Relaxed structures from a DFT study of Cr on Ga's site in Ga2O3 (C2/m)

They can include metastable forms and reference structures, such as a clean host or a free molecule. Learned potentials proposed many of the starting structures, and made any amorphous part.

A periodic cell (CrGa67O102, charge +2, net moment 1 μB), relaxed in HSE06:
170
Lattice="-3.3664 -4.563 -11.2802 -1.3865 -12.168 5.6401 -10.8923 6.084 -5.6401" pbc="T T T"
Ga -13.568 -1.515 -15.258
Ga -13.531 1.513 -15.252
O -13.118 -4.559 -13.472
O -13.112 -1.521 -13.48
O -13.083 1.513 -13.478
Ga -10.191 -3.041 -12.922
Ga -10.205 0.005 -12.935
O -9.213 -4.572 -12.603
O -9.213 -1.514 -12.591
Ga -13.459 -6.085 -12.329
Ga -13.48 -3.037 -12.341
Ga -13.454 0.002 -12.33
O -5.445 -4.519 -11.652
O -11.536 -6.042 -11.635
O -11.549 -3.042 -11.624
O -11.538 -0.042 -11.624
O -13.584 -7.578 -10.919
O -7.456 -6.059 -10.936
O -13.639 -4.554 -10.915
O -7.563 -3.041 -10.768
Ga -11.795 -4.546 -10.257
Ga -11.796 -1.535 -10.253
Ga -11.706 -10.636 -10.233
Ga -11.689 -7.59 -10.244
Ga -5.563 -6.084 -10.239
Ga -5.49 -3.044 -10.219
Ga -11.698 1.51 -10.236
O -9.77 -7.569 -9.92
O -3.657 -6.072 -9.91
O -9.692 -4.447 -9.862
O -9.693 -1.631 -9.856
O -9.776 1.491 -9.906
Ga -8.805 -9.115 -9.635
Ga -8.737 -6.098 -9.604
Cr -8.766 -3.039 -9.59
Ga -8.742 0.021 -9.592
O -12.042 -12.16 -9.067
O -12.03 -9.103 -9.082
O -5.937 -7.592 -9.082
O -11.982 -6.047 -9.087
O -5.906 -4.552 -9.086
O -12.022 -3.041 -9.077
O -5.91 -1.537 -9.081
O -11.984 -0.035 -9.082
O -12.031 3.025 -9.077
O -8.357 -3.039 -7.976
O -8.342 -12.134 -7.876
O -8.349 -9.114 -7.857
O -8.354 -6.065 -7.827
O -8.353 -0.007 -7.816
Ga -5.473 -10.649 -7.305
Ga -11.588 -9.119 -7.304
Ga -5.475 -7.6 -7.304
Ga -11.585 -6.077 -7.294
Ga -5.448 -4.561 -7.305
Ga -11.597 -3.037 -7.288
Ga -5.443 -1.523 -7.303
Ga -11.583 0.001 -7.292
Ga -11.586 3.044 -7.299
O -4.484 -12.171 -7.009
O -10.601 -10.644 -7.01
O -4.492 -9.124 -7.018
O -10.598 -7.597 -7.011
O -4.475 -6.084 -7.016
O -10.579 -4.549 -7.036
O -4.452 -3.044 -7.019
O -10.577 -1.527 -7.034
O -10.598 1.521 -7.002
O -10.607 4.571 -6.998
Ga -8.68 -13.624 -6.763
Ga -8.692 -10.624 -6.7
Ga -8.692 -7.62 -6.683
Ga -2.532 -3.044 -6.692
Ga -8.689 1.552 -6.67
Ga -8.72 -4.63 -6.583
Ga -8.718 -1.442 -6.574
O -6.838 -13.735 -6.011
O -6.815 -10.662 -6.003
O -12.926 -9.141 -6.001
O -6.816 -7.597 -6.001
O -12.929 -6.077 -6.004
O -6.825 -4.536 -6.035
O -6.817 -1.539 -6.026
O -6.801 1.513 -5.987
O -8.849 -12.193 -5.287
O -8.86 -9.132 -5.278
O -2.747 -7.618 -5.278
O -8.862 -6.09 -5.253
O -2.697 -4.586 -5.276
O -8.868 -3.036 -5.324
O -2.697 -1.529 -5.288
O -8.849 3.045 -5.265
O -8.856 0.015 -5.24
Ga -6.961 -12.173 -4.593
Ga -6.984 -9.136 -4.584
Ga -13.097 -7.613 -4.589
Ga -6.963 -6.101 -4.574
Ga -6.942 -3.043 -4.605
Ga -6.948 0.019 -4.57
Ga -6.957 3.054 -4.583
O -5.001 -15.21 -4.267
O -5.056 -12.186 -4.274
O -5.078 -9.136 -4.272
O -11.188 -7.611 -4.266
O -5.059 -6.084 -4.284
O -11.18 -4.562 -4.281
O -5.038 -3.056 -4.293
O -11.184 -1.52 -4.286
O -5.038 -0.007 -4.253
O -11.197 1.532 -4.265
Ga -4.027 -13.68 -3.977
Ga -4.095 -10.652 -3.975
Ga -10.202 -9.129 -3.975
Ga -4.098 -7.615 -3.981
Ga -10.215 -6.09 -3.955
Ga -4.051 -4.576 -3.993
Ga -10.205 -3.039 -3.979
Ga -4.051 -1.538 -4.014
Ga -10.225 0.01 -3.959
O -7.305 -4.557 -3.454
O -7.323 -10.666 -3.428
O -7.311 -7.614 -3.428
O -7.289 -1.522 -3.446
O -7.278 1.53 -3.412
O -3.574 -13.685 -2.205
O -3.599 -10.652 -2.211
O -9.74 -9.119 -2.2
O -3.596 -7.619 -2.221
O -9.735 -6.078 -2.194
O -3.584 -4.585 -2.222
O -9.732 -3.031 -2.21
O -3.582 -1.562 -2.239
O -3.653 1.517 -2.169
Ga -6.845 -10.654 -1.653
Ga -6.843 -7.611 -1.654
Ga -6.837 -4.567 -1.674
Ga -6.838 -1.528 -1.667
O -5.851 -12.172 -1.364
O -5.856 -9.134 -1.367
O -5.85 -6.088 -1.388
O -11.985 -4.557 -1.362
O -5.844 -3.045 -1.387
Ga -3.94 -9.132 -1.053
Ga -3.933 -6.099 -1.063
Ga -3.929 -3.078 -1.066
Ga -3.923 -0.074 -1.125
Ga -3.929 -12.169 -1.048
Ga -10.072 -7.595 -1.037
Ga -10.064 -4.554 -1.044
O -2.045 -9.128 -0.366
O -8.181 -7.607 -0.353
O -2.041 -6.09 -0.372
O -8.174 -4.541 -0.37
O -2.047 -3.031 -0.368
O -4.096 -7.606 0.345
O -4.095 -4.56 0.348
O -4.098 -10.651 0.368
O -10.22 -6.076 0.367
Ga -2.21 -10.651 1.046
Ga -2.214 -7.606 1.044
Ga -2.215 -4.56 1.045
O -6.427 -9.122 1.394
O -6.429 -6.067 1.356
Ga -5.446 -7.589 1.626
Ga -5.442 -10.646 1.658
O -2.548 -12.169 2.21
O -2.555 -9.13 2.205
O -2.549 -6.084 2.196
Ga -2.08 -12.16 3.983
Ga -2.092 -9.133 3.978

A periodic cell (CrGa67O102, charge +1, net moment 2 μB), relaxed in HSE06:
170
Lattice="-3.3664 -4.563 -11.2802 -1.3865 -12.168 5.6401 -10.8923 6.084 -5.6401" pbc="T T T"
Ga -13.567 -1.515 -15.25
Ga -13.56 1.525 -15.257
O -13.099 -4.561 -13.487
O -13.106 -1.518 -13.477
O -13.11 1.525 -13.479
Ga -10.209 -3.043 -12.941
Ga -10.205 0.001 -12.936
O -9.219 -4.564 -12.657
O -9.22 -1.523 -12.65
Ga -13.438 -6.082 -12.322
Ga -13.446 -3.04 -12.323
Ga -13.446 0.005 -12.322
O -11.545 -6.078 -11.647
O -5.408 -4.563 -11.645
O -11.55 -3.041 -11.639
O -11.549 0.002 -11.634
O -13.599 -7.599 -10.918
O -7.46 -6.085 -10.923
O -13.599 -4.556 -10.912
O -7.462 -3.041 -10.922
O -13.607 -1.518 -10.909
Ga -11.714 -10.641 -10.229
Ga -11.707 -7.602 -10.234
Ga -5.573 -6.08 -10.235
Ga -11.707 -4.561 -10.236
Ga -5.567 -3.042 -10.244
Ga -11.722 -1.52 -10.244
Ga -11.707 1.52 -10.231
O -9.791 -7.603 -9.915
O -3.66 -6.079 -9.905
O -9.787 -4.556 -9.895
O -9.807 -1.522 -9.907
O -9.786 1.512 -9.883
Ga -8.809 -9.128 -9.626
Ga -8.802 -6.085 -9.626
Ga -8.809 -3.033 -9.646
Ga -8.81 -0.013 -9.65
O -12.052 -12.164 -9.07
O -12.046 -9.12 -9.073
O -5.908 -7.601 -9.076
O -12.039 -6.077 -9.076
O -5.924 -4.554 -9.075
O -12.027 -3.03 -9.064
O -5.923 -1.521 -9.082
O -12.026 -0.012 -9.059
O -12.038 3.037 -9.072
O -8.354 -12.17 -7.851
O -8.348 -9.126 -7.851
O -8.345 -6.073 -7.848
O -8.387 -2.963 -7.831
O -8.39 -0.089 -7.826
Ga -5.445 -13.688 -7.3
Ga -5.451 -10.645 -7.298
Ga -11.586 -9.125 -7.298
Ga -5.454 -7.602 -7.299
Ga -11.584 -6.087 -7.301
Ga -5.449 -4.559 -7.304
Ga -11.595 -3.06 -7.294
Ga -5.449 -1.521 -7.317
Ga -11.597 0.016 -7.289
Ga -11.585 3.045 -7.297
O -4.459 -12.165 -7.015
O -10.603 -10.648 -7
O -4.465 -9.123 -7.011
O -10.595 -7.604 -7.011
O -4.469 -6.079 -7.006
O -10.587 -4.56 -7.015
O -4.471 -3.035 -7
O -10.537 -1.523 -6.972
O -10.587 1.517 -7.011
O -10.596 4.562 -7.006
Ga -8.685 -13.692 -6.7
Ga -8.686 -10.646 -6.695
Ga -8.683 -7.608 -6.693
Ga -8.686 -4.578 -6.678
Ga -2.544 -3.038 -6.683
Cr -8.715 -1.513 -6.68
Ga -8.691 1.545 -6.662
O -6.796 -13.69 -6.009
O -6.799 -10.651 -6.004
O -12.929 -9.128 -5.999
O -6.801 -7.599 -6.005
O -12.928 -6.079 -6.005
O -6.811 -4.535 -6.015
O -6.862 -1.518 -6.046
O -6.812 1.494 -6.013
O -8.848 -12.174 -5.28
O -8.848 -9.127 -5.279
O -8.848 -6.072 -5.277
O -2.707 -4.565 -5.268
O -8.864 -2.994 -5.313
O -2.702 -1.521 -5.275
O -8.866 -0.036 -5.308
O -8.851 3.034 -5.268
Ga -6.954 -12.17 -4.603
Ga -6.966 -9.133 -4.592
Ga -13.09 -7.608 -4.592
Ga -6.965 -6.094 -4.589
Ga -6.952 -3.054 -4.587
Ga -6.95 0.011 -4.587
Ga -6.962 3.052 -4.585
O -5.044 -15.207 -4.266
O -5.045 -12.168 -4.267
O -5.054 -9.129 -4.268
O -11.175 -7.608 -4.267
O -5.055 -6.08 -4.272
O -11.172 -4.559 -4.282
O -5.046 -3.038 -4.281
O -11.185 -1.519 -4.29
O -5.045 -0.006 -4.282
O -11.178 1.522 -4.279
Ga -4.051 -13.687 -3.981
Ga -4.058 -10.646 -3.981
Ga -10.186 -9.127 -3.979
Ga -4.07 -7.605 -3.981
Ga -10.193 -6.084 -3.977
Ga -4.059 -4.563 -3.982
Ga -10.204 -3.035 -3.975
Ga -4.048 -1.523 -3.983
Ga -10.208 0 -3.972
O -7.292 -1.52 -3.455
O -7.316 -10.659 -3.432
O -7.306 -7.61 -3.434
O -7.313 -4.56 -3.443
O -7.309 1.518 -3.44
O -3.598 -13.687 -2.203
O -3.6 -10.646 -2.205
O -9.733 -9.137 -2.2
O -3.605 -7.605 -2.207
O -9.732 -6.083 -2.204
O -3.597 -4.567 -2.209
O -9.729 -3.037 -2.21
O -3.596 -1.525 -2.209
O -3.6 1.516 -2.212
Ga -6.837 -10.65 -1.662
Ga -6.844 -7.608 -1.659
Ga -6.844 -4.563 -1.663
Ga -6.838 -1.523 -1.668
O -5.857 -12.174 -1.362
O -5.857 -9.129 -1.368
O -5.857 -6.085 -1.378
O -11.983 -4.562 -1.372
O -5.851 -3.044 -1.386
Ga -3.942 -6.085 -1.05
Ga -3.933 -3.046 -1.051
Ga -3.933 -0.005 -1.054
Ga -3.93 -12.168 -1.047
Ga -3.939 -9.125 -1.049
Ga -10.071 -7.598 -1.045
Ga -10.071 -4.56 -1.045
O -2.034 -9.116 -0.369
O -8.188 -7.613 -0.36
O -2.037 -6.096 -0.366
O -8.185 -4.56 -0.364
O -2.04 -3.048 -0.366
O -4.091 -10.645 0.362
O -4.099 -7.608 0.362
O -10.235 -6.083 0.367
O -4.094 -4.569 0.359
Ga -2.202 -10.652 1.049
Ga -2.208 -4.557 1.049
Ga -2.217 -7.605 1.053
O -6.437 -9.133 1.368
O -6.433 -6.085 1.367
Ga -5.44 -10.65 1.653
Ga -5.45 -7.608 1.655
O -2.531 -12.171 2.205
O -2.534 -9.129 2.203
O -2.537 -6.081 2.204
Ga -2.078 -12.168 3.983

A periodic cell (CrGa67O102, net moment 3 μB), relaxed in HSE06:
170
Lattice="-3.3664 -4.563 -11.2802 -1.3865 -12.168 5.6401 -10.8923 6.084 -5.6401" pbc="T T T"
Ga -13.562 1.522 -15.261
O -13.105 -4.564 -13.486
O -13.105 -1.521 -13.486
O -13.105 1.521 -13.486
Ga -10.204 -3.041 -12.939
Ga -10.204 0.001 -12.941
O -9.217 -4.563 -12.651
O -9.216 -1.52 -12.653
Ga -13.442 -6.084 -12.325
Ga -13.441 -3.042 -12.327
Ga -13.441 0 -12.328
O -11.55 -6.084 -11.645
O -5.411 -4.562 -11.644
O -11.551 -3.042 -11.646
O -11.551 0 -11.647
O -13.603 -7.605 -10.916
O -7.463 -6.084 -10.916
O -13.603 -4.564 -10.918
O -7.465 -3.041 -10.913
O -13.603 -1.521 -10.918
Ga -11.711 -10.647 -10.235
Ga -11.712 -7.605 -10.234
Ga -5.572 -6.084 -10.234
Ga -11.711 -4.563 -10.235
Ga -5.573 -3.042 -10.235
Ga -11.712 -1.52 -10.235
Ga -11.71 1.522 -10.236
O -9.797 -7.604 -9.911
O -3.657 -6.084 -9.911
O -9.796 -4.56 -9.908
O -9.798 -1.521 -9.916
O -9.796 1.519 -9.908
Ga -8.809 -9.125 -9.62
Ga -8.81 -6.082 -9.622
Ga -8.809 -3.038 -9.611
Ga -8.809 -0.004 -9.611
O -12.048 -12.167 -9.077
O -12.048 -9.126 -9.076
O -5.907 -7.605 -9.077
O -12.048 -6.084 -9.077
O -5.909 -4.563 -9.075
O -12.053 -3.043 -9.079
O -5.908 -1.521 -9.077
O -12.053 0.002 -9.08
O -12.048 3.043 -9.077
O -8.352 -12.168 -7.843
O -8.352 -9.126 -7.845
O -8.35 -6.085 -7.847
O -8.355 -3.037 -7.836
O -8.356 -0.005 -7.837
Ga -5.453 -13.689 -7.301
Ga -5.452 -10.647 -7.301
Ga -11.59 -9.125 -7.301
Ga -5.451 -7.605 -7.301
Ga -11.591 -6.083 -7.301
Ga -5.451 -4.562 -7.3
Ga -11.592 -3.041 -7.304
Ga -5.453 -1.521 -7.303
Ga -11.592 0 -7.304
Ga -11.591 3.042 -7.301
O -4.464 -12.168 -7.012
O -10.603 -10.646 -7.011
O -4.464 -9.126 -7.011
O -10.603 -7.604 -7.011
O -4.464 -6.084 -7.011
O -10.604 -4.562 -7.011
O -4.464 -3.041 -7.011
O -10.609 -1.52 -7.027
O -10.604 1.522 -7.011
O -10.603 4.564 -7.012
Ga -8.69 -13.688 -6.683
Ga -8.689 -10.647 -6.685
Ga -8.688 -7.605 -6.687
Ga -8.688 -4.564 -6.691
Ga -2.549 -3.042 -6.687
Ga -8.688 1.522 -6.692
Cr -8.687 -1.521 -6.629
O -6.797 -13.688 -6.005
O -6.797 -10.647 -6.004
O -12.936 -9.126 -6.005
O -6.796 -7.605 -6.005
O -12.936 -6.084 -6.005
O -6.796 -4.562 -6.004
O -6.79 -1.52 -6.001
O -6.796 1.52 -6.004
O -8.851 -12.168 -5.273
O -8.849 -9.125 -5.277
O -8.849 -6.082 -5.277
O -2.71 -4.562 -5.278
O -8.848 -3.04 -5.275
O -2.709 -1.521 -5.277
O -8.848 -0.001 -5.275
O -8.849 3.041 -5.278
Ga -6.96 -12.167 -4.594
Ga -6.958 -9.126 -4.594
Ga -13.097 -7.604 -4.595
Ga -6.958 -6.084 -4.596
Ga -6.95 -3.045 -4.59
Ga -6.95 0.004 -4.59
Ga -6.958 3.043 -4.595
O -5.044 -15.21 -4.271
O -5.044 -12.168 -4.271
O -5.044 -9.126 -4.27
O -11.182 -7.605 -4.271
O -5.043 -6.084 -4.27
O -11.182 -4.563 -4.271
O -5.039 -3.042 -4.268
O -11.181 -1.521 -4.276
O -5.039 0.001 -4.268
O -11.182 1.521 -4.272
Ga -4.057 -13.689 -3.981
Ga -4.056 -10.647 -3.981
Ga -10.196 -9.127 -3.982
Ga -4.055 -7.605 -3.981
Ga -10.194 -6.085 -3.981
Ga -4.052 -4.564 -3.98
Ga -10.197 -3.043 -3.979
Ga -4.052 -1.52 -3.979
Ga -10.197 0.001 -3.979
Ga -10.195 3.043 -3.982
O -7.295 -10.646 -3.435
O -7.294 -7.604 -3.436
O -7.295 -4.563 -3.435
O -7.292 -1.521 -3.437
O -7.295 1.522 -3.435
O -3.599 -13.689 -2.205
O -3.6 -10.647 -2.205
O -9.737 -9.125 -2.207
O -3.599 -7.605 -2.205
O -9.738 -6.083 -2.206
O -3.598 -4.563 -2.204
O -9.738 -3.042 -2.205
O -3.598 -1.52 -2.203
O -3.598 1.522 -2.202
Ga -6.838 -10.647 -1.66
Ga -6.837 -7.605 -1.661
Ga -6.837 -4.563 -1.659
Ga -6.838 -1.521 -1.66
O -5.85 -12.168 -1.371
O -5.85 -9.126 -1.371
O -5.85 -6.084 -1.371
O -11.99 -4.563 -1.371
O -5.85 -3.042 -1.371
Ga -3.936 -12.168 -1.047
Ga -3.935 -9.126 -1.047
Ga -10.075 -7.604 -1.047
Ga -3.935 -6.084 -1.046
Ga -10.075 -4.563 -1.046
Ga -3.935 -3.042 -1.046
Ga -3.936 0.001 -1.044
O -2.044 -9.127 -0.366
O -8.183 -7.605 -0.365
O -2.044 -6.083 -0.365
O -8.184 -4.563 -0.365
O -2.044 -3.041 -0.365
O -4.096 -10.647 0.364
O -4.097 -7.605 0.364
O -10.236 -6.084 0.363
O -4.097 -4.562 0.364
Ga -2.205 -10.647 1.044
Ga -2.205 -7.605 1.043
Ga -2.205 -4.563 1.045
O -6.43 -9.125 1.37
O -6.43 -6.083 1.37
Ga -5.439 -10.645 1.662
Ga -5.442 -7.604 1.661
O -2.541 -12.167 2.204
O -2.54 -9.126 2.203
O -2.54 -6.084 2.203
Ga -2.086 -12.168 3.98

A periodic cell (CrGa67O102, charge +2, net moment 1 μB), relaxed in DD-r2SCAN (26.5% exact exchange):
170
Lattice="-3.3153 -4.5262 -11.2031 -1.3831 -12.0698 5.6015 -10.7797 6.0349 -5.6015" pbc="T T T"
Ga -13.407 -1.502 -15.151
Ga -13.369 1.501 -15.145
O -12.959 -4.522 -13.379
O -12.953 -1.508 -13.386
O -12.925 1.501 -13.383
Ga -10.078 -3.016 -12.836
Ga -10.091 0.005 -12.847
O -9.101 -4.534 -12.521
O -9.102 -1.503 -12.509
Ga -13.325 -3.012 -12.253
Ga -13.306 -6.035 -12.241
Ga -13.3 0.001 -12.242
O -5.37 -4.482 -11.566
O -11.402 -5.993 -11.549
O -11.415 -3.017 -11.54
O -11.403 -0.042 -11.539
O -7.369 -6.01 -10.864
O -13.437 -7.517 -10.846
O -13.49 -4.518 -10.842
O -7.473 -3.017 -10.705
Ga -11.578 -10.55 -10.162
Ga -11.562 -7.53 -10.172
Ga -5.493 -6.035 -10.167
Ga -11.659 -4.51 -10.185
Ga -11.66 -1.521 -10.181
Ga -11.571 1.5 -10.164
Ga -5.421 -3.019 -10.149
O -9.662 -7.511 -9.848
O -3.606 -6.022 -9.837
O -9.589 -4.415 -9.794
O -9.59 -1.614 -9.788
O -9.668 1.482 -9.835
Ga -8.699 -9.044 -9.567
Ga -8.634 -6.052 -9.537
Cr -8.662 -3.015 -9.524
Ga -8.639 0.024 -9.526
O -11.92 -12.062 -9.004
O -11.909 -9.031 -9.018
O -5.873 -7.53 -9.018
O -11.859 -5.999 -9.022
O -5.845 -4.514 -9.021
O -11.895 -3.016 -9.014
O -5.848 -1.526 -9.017
O -11.861 -0.033 -9.017
O -11.909 3.002 -9.012
O -8.258 -3.014 -7.916
O -8.24 -12.037 -7.821
O -8.247 -9.041 -7.802
O -8.255 -6.015 -7.774
O -8.255 -0.008 -7.763
Ga -5.411 -10.562 -7.253
Ga -11.469 -9.047 -7.252
Ga -5.413 -7.539 -7.253
Ga -5.386 -4.525 -7.253
Ga -5.381 -1.511 -7.252
Ga -5.397 -13.584 -7.249
Ga -11.467 -6.029 -7.242
Ga -11.481 -3.013 -7.237
Ga -11.465 0.002 -7.24
Ga -11.467 3.02 -7.247
O -4.424 -12.072 -6.962
O -10.486 -10.559 -6.964
O -4.432 -9.05 -6.97
O -10.483 -7.536 -6.963
O -4.415 -6.036 -6.969
O -10.465 -4.512 -6.989
O -4.394 -3.019 -6.973
O -10.463 -1.515 -6.987
O -10.482 1.509 -6.955
O -10.491 4.534 -6.95
Ga -8.584 -13.515 -6.714
Ga -8.595 -10.539 -6.652
Ga -8.596 -7.558 -6.635
Ga -2.493 -3.019 -6.643
Ga -8.593 1.539 -6.623
Ga -8.624 -4.592 -6.538
Ga -8.622 -1.432 -6.531
O -6.759 -13.624 -5.964
O -6.736 -10.576 -5.957
O -12.789 -9.066 -5.954
O -6.737 -7.536 -5.956
O -12.792 -6.027 -5.956
O -6.747 -4.5 -5.989
O -6.739 -1.526 -5.981
O -6.722 1.501 -5.944
O -8.759 -12.095 -5.254
O -8.775 -3.011 -5.289
O -2.664 -1.516 -5.253
O -8.768 -9.058 -5.244
O -2.71 -7.556 -5.243
O -8.77 -6.042 -5.22
O -2.663 -4.549 -5.242
O -8.765 0.015 -5.208
O -8.757 3.022 -5.232
Ga -6.887 -12.075 -4.561
Ga -6.909 -9.062 -4.552
Ga -12.966 -7.549 -4.556
Ga -6.87 -3.019 -4.572
Ga -6.883 3.029 -4.552
Ga -6.89 -6.052 -4.543
Ga -6.876 0.018 -4.541
O -5.004 -6.035 -4.25
O -4.985 -3.031 -4.26
O -11.071 -1.507 -4.251
O -4.947 -15.087 -4.232
O -5.002 -12.088 -4.239
O -5.022 -9.063 -4.238
O -11.076 -7.548 -4.232
O -11.067 -4.524 -4.247
O -4.984 -0.008 -4.221
O -11.085 1.521 -4.231
Ga -4.045 -7.554 -3.953
Ga -4 -4.539 -3.963
Ga -4 -1.526 -3.985
Ga -3.974 -13.57 -3.947
Ga -4.042 -10.566 -3.947
Ga -10.093 -9.053 -3.946
Ga -10.105 -6.039 -3.926
Ga -10.093 -3.014 -3.95
Ga -10.114 0.012 -3.93
O -7.255 -10.58 -3.404
O -7.242 -7.553 -3.404
O -7.237 -4.521 -3.428
O -7.221 -1.51 -3.422
O -7.212 1.517 -3.389
O -3.525 -13.574 -2.188
O -3.55 -10.566 -2.195
O -9.636 -9.046 -2.185
O -3.548 -7.557 -2.205
O -9.629 -6.028 -2.177
O -3.536 -4.547 -2.205
O -9.625 -3.006 -2.193
O -3.536 -1.549 -2.222
O -3.606 1.505 -2.154
Ga -6.773 -4.53 -1.662
Ga -6.775 -1.515 -1.656
Ga -6.781 -10.567 -1.642
Ga -6.779 -7.549 -1.643
O -5.788 -12.074 -1.357
O -5.794 -9.06 -1.36
O -5.788 -6.039 -1.38
O -11.866 -4.52 -1.352
O -5.783 -3.02 -1.38
Ga -3.89 -6.05 -1.053
Ga -3.887 -3.052 -1.056
Ga -3.882 -0.072 -1.115
Ga -3.887 -12.07 -1.038
Ga -3.898 -9.058 -1.043
Ga -9.972 -7.534 -1.028
Ga -9.964 -4.517 -1.034
O -2.021 -9.054 -0.356
O -2.017 -6.04 -0.363
O -8.092 -4.505 -0.361
O -2.024 -3.005 -0.36
O -8.099 -7.545 -0.347
O -4.059 -7.545 0.341
O -4.058 -4.524 0.344
O -4.061 -10.565 0.363
O -10.126 -6.026 0.363
Ga -2.19 -10.564 1.042
Ga -2.194 -7.544 1.04
Ga -2.196 -4.523 1.039
O -6.37 -9.049 1.387
O -6.372 -6.019 1.351
Ga -5.387 -10.561 1.649
Ga -5.391 -7.529 1.617
O -2.534 -12.07 2.199
O -2.541 -9.056 2.193
O -2.535 -6.034 2.184
Ga -2.07 -12.062 3.959

A periodic cell (CrGa67O102, charge +1, net moment 2 μB), relaxed in DD-r2SCAN (26.5% exact exchange):
170
Lattice="-3.3153 -4.5262 -11.2031 -1.3831 -12.0698 5.6015 -10.7797 6.0349 -5.6015" pbc="T T T"
Ga -13.401 1.513 -15.151
Ga -13.41 -1.501 -15.142
O -12.944 -4.524 -13.394
O -12.95 -1.505 -13.384
O -12.953 1.511 -13.386
Ga -10.094 -3.017 -12.851
Ga -10.093 0.001 -12.847
O -9.108 -4.527 -12.575
O -9.108 -1.51 -12.565
Ga -13.289 -6.033 -12.237
Ga -13.296 -3.016 -12.237
Ga -13.296 0.005 -12.235
O -11.415 -6.03 -11.564
O -5.335 -4.526 -11.561
O -11.419 -3.017 -11.556
O -11.417 0.002 -11.549
O -7.374 -6.037 -10.852
O -7.376 -3.017 -10.851
O -13.455 -7.539 -10.846
O -13.456 -4.521 -10.842
O -13.463 -1.506 -10.837
Ga -11.588 -10.556 -10.16
Ga -11.582 -7.542 -10.164
Ga -5.505 -6.031 -10.164
Ga -11.581 -4.527 -10.167
Ga -5.5 -3.018 -10.173
Ga -11.595 -1.51 -10.172
Ga -11.581 1.506 -10.159
O -9.686 -7.545 -9.845
O -3.611 -6.028 -9.834
O -9.682 -4.525 -9.83
O -9.699 -1.514 -9.835
O -9.678 1.498 -9.808
Ga -8.705 -9.056 -9.559
Ga -8.699 -6.039 -9.561
Ga -8.704 -3.016 -9.575
Ga -8.707 -0.017 -9.589
O -11.931 -12.065 -9.007
O -11.926 -9.048 -9.009
O -5.845 -7.539 -9.013
O -11.92 -6.03 -9.013
O -5.86 -4.518 -9.011
O -11.91 -3.01 -9.004
O -5.861 -1.508 -9.018
O -11.904 -0.014 -8.996
O -11.915 3.011 -9.009
O -8.253 -12.072 -7.796
O -8.248 -9.053 -7.796
O -8.244 -6.027 -7.797
O -8.284 -2.956 -7.783
O -8.296 -0.093 -7.768
Ga -11.468 -6.039 -7.251
Ga -5.391 -4.524 -7.253
Ga -5.384 -1.511 -7.267
Ga -5.387 -13.579 -7.25
Ga -5.393 -10.56 -7.248
Ga -11.469 -9.052 -7.248
Ga -5.395 -7.541 -7.249
Ga -11.477 -3.037 -7.249
Ga -11.482 0.011 -7.237
Ga -11.469 3.018 -7.246
O -4.403 -12.067 -6.969
O -10.488 -10.563 -6.953
O -4.409 -9.05 -6.965
O -10.481 -7.544 -6.965
O -4.413 -6.031 -6.959
O -10.475 -4.527 -6.968
O -4.412 -3.014 -6.954
O -10.474 1.501 -6.966
O -10.482 4.524 -6.96
O -10.432 -1.515 -6.93
Ga -8.589 -13.583 -6.653
Ga -8.591 -10.561 -6.649
Ga -8.589 -7.546 -6.646
Ga -8.59 -4.538 -6.643
Ga -2.506 -3.015 -6.635
Cr -8.612 -1.487 -6.634
Ga -8.6 1.543 -6.604
O -6.719 -13.58 -5.963
O -6.722 -10.565 -5.958
O -12.794 -9.056 -5.952
O -6.725 -7.539 -5.959
O -12.793 -6.031 -5.959
O -6.734 -4.499 -5.967
O -6.78 -1.503 -6.002
O -6.736 1.483 -5.969
O -8.771 -2.962 -5.28
O -8.774 -0.022 -5.269
O -8.757 -12.077 -5.247
O -8.758 -9.055 -5.246
O -8.758 -6.023 -5.247
O -2.675 -4.529 -5.234
O -2.67 -1.51 -5.242
O -8.762 3.013 -5.232
Ga -6.881 -12.072 -4.572
Ga -6.894 -9.059 -4.56
Ga -12.959 -7.547 -4.56
Ga -6.895 -6.044 -4.559
Ga -6.88 -3.031 -4.554
Ga -6.878 0.014 -4.552
Ga -6.888 3.029 -4.552
O -11.073 -1.505 -4.255
O -4.991 -0.006 -4.25
O -4.992 -15.083 -4.232
O -4.992 -12.07 -4.234
O -5.002 -9.056 -4.235
O -11.063 -7.547 -4.234
O -5.004 -6.031 -4.239
O -11.06 -4.521 -4.25
O -4.994 -3.013 -4.25
O -11.068 1.512 -4.246
Ga -4.001 -13.577 -3.952
Ga -4.007 -10.56 -3.952
Ga -4.021 -7.543 -3.952
Ga -10.084 -6.034 -3.951
Ga -4.01 -4.527 -3.953
Ga -3.998 -1.511 -3.955
Ga -10.078 -9.053 -3.95
Ga -10.093 -3.009 -3.948
Ga -10.101 0.003 -3.943
O -7.252 -10.574 -3.406
O -7.24 -7.549 -3.409
O -7.248 -4.524 -3.417
O -7.225 -1.508 -3.431
O -7.24 1.509 -3.414
O -3.552 -13.578 -2.187
O -3.553 -10.56 -2.189
O -9.631 -9.063 -2.182
O -3.559 -7.543 -2.192
O -9.629 -6.033 -2.19
O -3.552 -4.53 -2.193
O -9.626 -3.012 -2.195
O -3.55 -1.513 -2.194
O -3.553 1.503 -2.196
Ga -6.782 -4.527 -1.651
Ga -6.777 -1.51 -1.657
Ga -6.772 -10.563 -1.65
Ga -6.781 -7.546 -1.647
O -5.795 -12.075 -1.354
O -5.795 -9.055 -1.361
O -5.798 -6.035 -1.37
O -11.866 -4.526 -1.364
O -5.792 -3.019 -1.379
Ga -3.888 -12.07 -1.038
Ga -3.897 -9.051 -1.04
Ga -9.973 -7.534 -1.037
Ga -3.902 -6.036 -1.041
Ga -9.973 -4.523 -1.037
Ga -3.894 -3.021 -1.042
Ga -3.893 -0.005 -1.045
O -2.011 -9.043 -0.362
O -8.108 -7.551 -0.353
O -2.017 -6.045 -0.358
O -8.105 -4.525 -0.357
O -2.018 -3.024 -0.359
O -4.055 -10.56 0.356
O -4.063 -7.546 0.357
O -10.142 -6.034 0.361
O -4.059 -4.532 0.353
Ga -2.183 -10.565 1.041
Ga -2.199 -7.543 1.046
Ga -2.192 -4.521 1.043
O -6.379 -9.059 1.361
O -6.377 -6.037 1.362
Ga -5.385 -10.564 1.643
Ga -5.395 -7.547 1.645
O -2.518 -12.072 2.191
O -2.522 -9.055 2.189
O -2.525 -6.032 2.19
Ga -2.071 -12.071 3.956
